Relaxed crystal structures

TiS2 (P63/mmc), relaxed in r2SCAN+rVV10:
{"group": "P6_3/mmc", "cell": {"a": 3.336, "c": 11.882}, "sites": [["Ti", "2b", 0, 0, 0.25], ["S", "4f", "1/3", "2/3", 0.1242]]}

Ti3Te2S4 (P-3m1), relaxed in r2SCAN+rVV10:
{"group": "P-3m1", "cell": {"a": 3.508, "c": 18.251}, "sites": [["Ti", "1a", 0, 0, 0], ["Te", "2d", "1/3", "2/3", 0.1001], ["S", "2d", "2/3", "1/3", 0.2698], ["Ti", "2c", 0, 0, 0.3455], ["S", "2d", "1/3", "2/3", 0.42]]}

TiS2 (R-3m), relaxed in r2SCAN+rVV10:
{"group": "R-3m", "cell": {"a": 3.391, "c": 156.767}, "sites": [["Ti", "3a", 0, 0, 0], ["Ti", "6c", 0, 0, 0.0367], ["Ti", "6c", 0, 0, 0.0734], ["Ti", "6c", 0, 0, 0.1102], ["Ti", "6c", 0, 0, 0.1474], ["S", "6c", 0, 0, 0.3423], ["S", "6c", 0, 0, 0.3791], ["S", "6c", 0, 0, 0.4158], ["S", "6c", 0, 0, 0.4525], ["S", "6c", 0, 0, 0.6944], ["S", "6c", 0, 0, 0.7311], ["S", "6c", 0, 0, 0.7678], ["S", "6c", 0, 0, 0.8046], ["S", "6c", 0, 0, 0.8235]]}

Ti4Nb2S9 (P-3m1), relaxed in r2SCAN+rVV10:
{"group": "P-3m1", "cell": {"a": 3.371, "c": 27.127}, "sites": [["S", "1a", 0, 0, 0], ["Ti", "2d", "1/3", "2/3", 0.0572], ["S", "2d", "2/3", "1/3", 0.1128], ["Ti", "2d", "1/3", "2/3", 0.1728], ["S", "2c", 0, 0, 0.2231], ["S", "2d", "2/3", "1/3", 0.33], ["Nb", "2d", "1/3", "2/3", 0.3872], ["S", "2d", "2/3", "1/3", 0.4443]]}

Ti13Se12S14 (P-3m1), relaxed in r2SCAN+rVV10:
{"group": "P-3m1", "cell": {"a": 3.449, "c": 77.331}, "sites": [["Ti", "1a", 0, 0, 0], ["Ti", "2c", 0, 0, 0.0769], ["Ti", "2c", 0, 0, 0.1537], ["Ti", "2c", 0, 0, 0.2306], ["Ti", "2c", 0, 0, 0.3075], ["Ti", "2c", 0, 0, 0.3844], ["Ti", "2c", 0, 0, 0.4622], ["S", "2d", "1/3", "2/3", 0.018], ["Se", "2d", "2/3", "1/3", 0.0567], ["Se", "2d", "1/3", "2/3", 0.0971], ["S", "2d", "2/3", "1/3", 0.1357], ["S", "2d", "1/3", "2/3", 0.1717], ["Se", "2d", "2/3", "1/3", 0.2104], ["Se", "2d", "1/3", "2/3", 0.2508], ["S", "2d", "2/3", "1/3", 0.2894], ["S", "2d", "1/3", "2/3", 0.3255], ["Se", "2d", "2/3", "1/3", 0.3642], ["Se", "2d", "1/3", "2/3", 0.4046], ["S", "2d", "2/3", "1/3", 0.443], ["S", "2d", "2/3", "1/3", 0.4811]]}

Ti13Se12S14 (P-3m1), relaxed in LDA:
{"group": "P-3m1", "cell": {"a": 3.357, "c": 73.156}, "sites": [["Ti", "1a", 0, 0, 0], ["Ti", "2c", 0, 0, 0.0771], ["Ti", "2c", 0, 0, 0.1543], ["Ti", "2c", 0, 0, 0.2314], ["Ti", "2c", 0, 0, 0.3086], ["Ti", "2c", 0, 0, 0.3857], ["Ti", "2c", 0, 0, 0.4628], ["S", "2d", "1/3", "2/3", 0.0192], ["Se", "2d", "2/3", "1/3", 0.0556], ["Se", "2d", "1/3", "2/3", 0.0986], ["S", "2d", "2/3", "1/3", 0.135], ["S", "2d", "1/3", "2/3", 0.1735], ["Se", "2d", "2/3", "1/3", 0.2099], ["Se", "2d", "1/3", "2/3", 0.2529], ["S", "2d", "2/3", "1/3", 0.2894], ["S", "2d", "1/3", "2/3", 0.3278], ["Se", "2d", "2/3", "1/3", 0.3641], ["Se", "2d", "1/3", "2/3", 0.4071], ["S", "2d", "2/3", "1/3", 0.4428], ["S", "2d", "2/3", "1/3", 0.4826]]}

Hf5Ti8Se12S14 (P-3m1), relaxed in r2SCAN+rVV10:
{"group": "P-3m1", "cell": {"a": 3.546, "c": 77.721}, "sites": [["Hf", "1a", 0, 0, 0], ["Ti", "2c", 0, 0, 0.0776], ["Hf", "2c", 0, 0, 0.1552], ["Ti", "2c", 0, 0, 0.2328], ["Hf", "2c", 0, 0, 0.3103], ["Ti", "2c", 0, 0, 0.3878], ["Ti", "2c", 0, 0, 0.4634], ["S", "2d", "1/3", "2/3", 0.019], ["Se", "2d", "2/3", "1/3", 0.058], ["Se", "2d", "1/3", "2/3", 0.0971], ["S", "2d", "2/3", "1/3", 0.1362], ["S", "2d", "1/3", "2/3", 0.1742], ["Se", "2d", "2/3", "1/3", 0.2132], ["Se", "2d", "1/3", "2/3", 0.2523], ["S", "2d", "2/3", "1/3", 0.2913], ["S", "2d", "1/3", "2/3", 0.3293], ["Se", "2d", "2/3", "1/3", 0.3683], ["Se", "2d", "1/3", "2/3", 0.4073], ["S", "2d", "2/3", "1/3", 0.4447], ["S", "2d", "2/3", "1/3", 0.4819]]}

Ti13Se10S16 (P-3m1), relaxed in r2SCAN+rVV10:
{"group": "P-3m1", "cell": {"a": 3.44, "c": 76.97}, "sites": [["Ti", "1a", 0, 0, 0], ["Ti", "2c", 0, 0, 0.0773], ["Ti", "2c", 0, 0, 0.1546], ["Ti", "2c", 0, 0, 0.232], ["Ti", "2c", 0, 0, 0.3093], ["Ti", "2c", 0, 0, 0.3867], ["Ti", "2c", 0, 0, 0.4619], ["Se", "2d", "1/3", "2/3", 0.0203], ["S", "2d", "2/3", "1/3", 0.0592], ["S", "2d", "1/3", "2/3", 0.0955], ["Se", "2d", "2/3", "1/3", 0.1343], ["Se", "2d", "1/3", "2/3", 0.175], ["S", "2d", "2/3", "1/3", 0.2138], ["S", "2d", "1/3", "2/3", 0.2501], ["Se", "2d", "2/3", "1/3", 0.289], ["Se", "2d", "1/3", "2/3", 0.3296], ["S", "2d", "2/3", "1/3", 0.3684], ["S", "2d", "1/3", "2/3", 0.4047], ["S", "2d", "2/3", "1/3", 0.4427], ["S", "2d", "2/3", "1/3", 0.4809]]}

Ti13Se8S18 (P-3m1), relaxed in r2SCAN+rVV10:
{"group": "P-3m1", "cell": {"a": 3.435, "c": 76.688}, "sites": [["Ti", "1a", 0, 0, 0], ["Ti", "2c", 0, 0, 0.0785], ["Ti", "2c", 0, 0, 0.1564], ["Ti", "2c", 0, 0, 0.2343], ["Ti", "2c", 0, 0, 0.3122], ["Ti", "2c", 0, 0, 0.3861], ["Ti", "2c", 0, 0, 0.4617], ["S", "2d", "1/3", "2/3", 0.0182], ["Se", "2d", "2/3", "1/3", 0.0576], ["S", "2d", "1/3", "2/3", 0.0961], ["Se", "2d", "2/3", "1/3", 0.1355], ["S", "2d", "1/3", "2/3", 0.174], ["Se", "2d", "2/3", "1/3", 0.2133], ["S", "2d", "1/3", "2/3", 0.2519], ["Se", "2d", "2/3", "1/3", 0.2912], ["S", "2d", "1/3", "2/3", 0.3298], ["S", "2d", "2/3", "1/3", 0.3679], ["S", "2d", "1/3", "2/3", 0.4043], ["S", "2d", "2/3", "1/3", 0.4424], ["S", "2d", "2/3", "1/3", 0.4809]]}

TiSeS (P63mc), relaxed in r2SCAN+rVV10:
{"group": "P6_3mc", "cell": {"a": 3.411, "c": 12.256}, "sites": [["Ti", "2a", 0, 0, 0.25], ["S", "2b", "1/3", "2/3", 0.3652], ["Se", "2b", "1/3", "2/3", 0.1133]]}

Ti13Se8S18 (P-3), relaxed in r2SCAN+rVV10:
{"group": "P-3", "cell": {"a": 12.442, "c": 5.879}, "sites": [["Ti", "1a", 0, 0, 0], ["Ti", "6g", 0.232, 0.9262, -0.0017], ["Ti", "6g", 0.5386, 0.1532, -0.0048], ["Se", "2d", "2/3", "1/3", 0.2676], ["Se", "6g", 0.3585, 0.1015, 0.2681], ["S", "6g", 0.1277, 0.1792, 0.2363], ["S", "6g", 0.2066, 0.4873, 0.2327], ["S", "6g", 0.4337, 0.4094, 0.2356]]}
